Relaxed point defects in Al4C2SeS (I-4)

Each is one defect in a periodic cell, named by the atoms that it adds and removes. Nearby atoms may have rearranged, and its site needn't be the most stable one. Unless it was free, the lattice is the bulk crystal's, which may come from another functional.

Te in place of one Se atom (Al64C32S16Se15Te), relaxed in r2SCAN:
128
Lattice="0 -10.1978 -9.7406 -10.1978 0 -9.7406 10.1978 0 -9.7406" pbc="T T T"
Al -1.362 -8.433 -25.653
Al -3.417 -8.895 -23.114
Al 1.765 -8.837 -23.051
Al -1.695 -6.391 -23.113
C -2.582 -10.196 -21.896
S 0.001 -7.633 -21.905
Al -6.351 -9.335 -20.717
Al -1.255 -9.342 -20.722
Al 3.871 -9.339 -20.705
Al -3.852 -5.959 -20.721
Al 1.247 -5.96 -20.727
Al -1.248 -4.241 -20.721
C -5.11 -10.195 -19.471
Se -2.553 -7.651 -19.484
Se 2.551 -7.649 -19.486
C -0.002 -5.11 -19.488
Se -2.547 -2.553 -19.48
Se 2.547 -2.55 -19.476
C 0 0.001 -19.474
Al 0.857 -3.869 -18.257
Al -9.342 -8.941 -18.24
Al -4.242 -8.948 -18.241
Al 0.86 -8.948 -18.246
Al 5.96 -8.95 -18.235
Al -0.862 -6.352 -18.246
Al -5.958 -6.346 -18.241
Al 4.235 -6.348 -18.245
Al -4.239 -3.851 -18.241
Al -0.856 -1.257 -18.24
S -2.55 -5.104 -17.05
C -0.002 -2.581 -17.063
C -5.096 -7.646 -17.047
C 0 -7.649 -17.047
C 5.092 -7.646 -17.047
S 2.552 -5.104 -17.048
Al -1.3 -8.51 -15.852
Al 3.792 -8.51 -15.853
Al -3.791 -6.791 -15.857
Al 1.302 -6.79 -15.852
Al -6.407 -3.406 -15.857
Al 1.362 -1.765 -15.912
Al -6.393 -8.502 -15.848
Al -8.893 -6.78 -15.848
Al 6.374 -6.769 -15.848
Al -1.305 -3.418 -15.848
Al 3.824 -3.429 -15.848
Al -3.805 -1.695 -15.848
Se -5.094 -10.197 -14.614
Se 0 -10.197 -14.612
C -7.623 -7.617 -14.607
C -2.547 -7.649 -14.61
C 2.548 -7.65 -14.608
C 7.619 -7.623 -14.611
Se -5.099 -5.099 -14.627
Se 0.001 -5.103 -14.61
Se 5.099 -5.098 -14.597
C -2.575 -2.579 -14.607
C 2.579 -2.574 -14.611
Te -0.001 -0.001 -14.612
Al -3.407 -8.897 -13.37
Al 1.687 -8.899 -13.369
Al -6.768 -6.372 -13.373
Al -1.688 -6.404 -13.368
Al 3.406 -6.405 -13.365
Al -8.509 -3.793 -13.368
Al -3.429 -3.825 -13.374
Al 1.695 -3.806 -13.373
Al 6.792 -3.792 -13.365
Al -6.791 -1.3 -13.369
Al 3.418 -1.302 -13.373
Al -1.765 -1.36 -13.309
S -5.094 -7.646 -12.174
S 0.001 -7.65 -12.172
S 5.094 -7.649 -12.173
C -7.647 -5.091 -12.172
C -2.552 -5.105 -12.172
C 2.551 -5.101 -12.172
C 7.646 -5.096 -12.172
S -5.104 -2.552 -12.174
S -0.001 -2.566 -12.164
S 5.103 -2.55 -12.173
S 10.197 -2.548 -12.172
C -7.65 0 -12.172
C 2.581 -0.001 -12.155
Al -1.248 -9.337 -10.976
Al -3.851 -5.963 -10.976
Al 1.248 -5.956 -10.98
Al -6.347 -4.234 -10.976
Al -1.246 -4.238 -10.986
Al 3.853 -4.239 -10.981
Al -8.95 -0.86 -10.975
Al -3.871 -0.858 -10.964
Al 1.255 -0.856 -10.981
Al 6.351 -0.862 -10.976
Se -2.547 -7.647 -9.736
Se 2.548 -7.644 -9.74
C -5.099 -5.098 -9.738
C 0.002 -5.087 -9.747
C 5.099 -5.098 -9.739
Se -2.55 -2.548 -9.745
Se 2.554 -2.547 -9.744
C 0 0.001 -9.744
C 5.11 -0.002 -9.731
Al -0.858 -6.328 -8.517
Al -4.235 -3.849 -8.504
Al 0.862 -3.845 -8.505
Al -5.959 -1.247 -8.495
Al -0.86 -1.249 -8.505
Al 4.242 -1.249 -8.501
C 0.001 -7.616 -7.323
S -2.551 -5.094 -7.308
S 2.549 -5.095 -7.309
C -5.093 -2.551 -7.306
C 5.096 -2.551 -7.306
C -0.001 -2.547 -7.306
S -7.632 -0.001 -7.317
S -2.548 0.001 -7.31
S 2.548 -0.001 -7.31
S 7.632 0 -7.317
Al -1.302 -3.407 -6.111
Al -3.792 -1.688 -6.113
Al 1.3 -1.686 -6.112
Se 0 -5.095 -4.869
C -2.548 -2.546 -4.868
C 2.547 -2.547 -4.87
Se 5.095 -0.001 -4.873
Al -1.687 -1.298 -3.629
C -2.548 0.001 -2.431

Te in place of one Se atom (Al64C32S16Se15Te, charge +1, atomic moments summing to 0.6 μB), relaxed in r2SCAN:
128
Lattice="0 -10.1978 -9.7406 -10.1978 0 -9.7406 10.1978 0 -9.7406" pbc="T T T"
Al -1.368 -8.428 -25.655
Te 0 -10.191 -24.365
Al -3.421 -8.891 -23.113
Al -1.697 -6.389 -23.114
Al 1.763 -8.835 -23.03
C -2.581 -10.194 -21.895
S 0.002 -7.638 -21.907
Al -6.351 -9.333 -20.718
Al -1.257 -9.34 -20.713
Al 3.872 -9.337 -20.701
Al -3.852 -5.96 -20.72
Al 1.248 -5.958 -20.722
Al -1.248 -4.24 -20.721
C -5.11 -10.194 -19.473
Se -2.552 -7.649 -19.483
Se 2.552 -7.649 -19.489
C -5.099 -5.099 -19.479
C -0.003 -5.11 -19.488
Se -2.548 -2.555 -19.48
C 0 0 -19.478
Al 0.865 -3.872 -18.258
Al -4.239 -8.951 -18.239
Al -9.34 -8.941 -18.244
Al 0.862 -8.949 -18.241
Al 5.958 -8.947 -18.236
Al -0.861 -6.352 -18.242
Al -5.96 -6.346 -18.237
Al 4.235 -6.346 -18.243
Al -4.238 -3.852 -18.237
Al -0.857 -1.257 -18.244
S 2.553 -5.104 -17.051
C 0 -2.581 -17.068
C -5.095 -7.647 -17.046
C 0.001 -7.649 -17.047
C 5.092 -7.645 -17.049
S -2.549 -5.103 -17.048
Al -6.39 -8.516 -15.852
Al -1.298 -8.513 -15.851
Al 3.792 -8.509 -15.854
Al -8.899 -6.773 -15.852
Al -3.788 -6.794 -15.854
Al 1.303 -6.79 -15.852
Al -6.41 -3.403 -15.854
Al -1.298 -3.425 -15.852
Al 1.369 -1.771 -15.914
Al -3.808 -1.683 -15.852
Al 6.371 -6.765 -15.848
Al 3.828 -3.433 -15.847
Se 5.097 -10.196 -14.614
C -2.546 -7.652 -14.61
C -7.627 -7.624 -14.613
C 2.549 -7.65 -14.609
C 7.618 -7.621 -14.612
Se -5.099 -5.099 -14.631
Se 0.002 -5.101 -14.611
Se 5.1 -5.1 -14.598
C -2.571 -2.574 -14.613
C 2.582 -2.576 -14.611
Al -3.406 -8.9 -13.37
Al 1.687 -8.898 -13.369
Al -6.768 -6.375 -13.361
Al -1.684 -6.408 -13.368
Al 3.407 -6.406 -13.363
Al -8.513 -3.79 -13.368
Al -3.43 -3.824 -13.362
Al 1.698 -3.809 -13.374
Al 6.791 -3.791 -13.363
Al -6.791 -1.298 -13.37
Al 3.422 -1.307 -13.371
Al -1.764 -1.363 -13.29
C 2.549 -10.196 -12.173
S -5.097 -7.647 -12.178
S 0.001 -7.649 -12.174
S 5.095 -7.648 -12.173
C -7.649 -5.09 -12.174
C -2.549 -5.107 -12.174
C 2.552 -5.102 -12.172
C 7.646 -5.096 -12.172
S -5.101 -2.552 -12.178
S -0.002 -2.564 -12.165
S 5.103 -2.551 -12.172
S 10.197 -2.549 -12.174
C 2.58 -0.004 -12.154
C 7.649 -0.001 -12.173
Al -1.248 -9.337 -10.98
Al -3.851 -5.965 -10.976
Al 1.248 -5.959 -10.98
Al -6.347 -4.233 -10.976
Al -1.249 -4.241 -10.98
Al 3.852 -4.238 -10.98
Al -8.949 -0.861 -10.979
Al -3.872 -0.861 -10.96
Al 1.257 -0.859 -10.972
Al 6.352 -0.865 -10.977
Se -2.549 -7.648 -9.743
Se 2.55 -7.643 -9.74
C -5.099 -5.098 -9.743
C 0.004 -5.087 -9.747
Se -7.648 -2.55 -9.742
Se -2.55 -2.548 -9.75
Se 2.553 -2.55 -9.742
C 0 0 -9.742
C 5.11 -0.003 -9.732
Al -0.866 -6.326 -8.518
Al -4.234 -3.851 -8.503
Al 0.862 -3.846 -8.5
Al -5.958 -1.25 -8.496
Al -0.861 -1.249 -8.5
Al 4.239 -1.247 -8.498
C 0.001 -7.616 -7.328
S -2.553 -5.094 -7.31
S 2.55 -5.095 -7.308
C -5.092 -2.552 -7.308
C 5.095 -2.551 -7.306
C -0.001 -2.548 -7.306
S -7.634 -0.002 -7.321
S -2.548 -0.001 -7.31
S 2.548 0 -7.31
S 7.633 0 -7.322
Al -1.302 -3.408 -6.11
Al -3.791 -1.689 -6.114
Al 1.298 -1.685 -6.11
Se -0.001 -5.096 -4.87
C -2.549 -2.548 -4.868
C 2.546 -2.545 -4.869
Se -5.095 -0.003 -4.873
Se 0 0 -4.872
Al -1.687 -1.3 -3.627
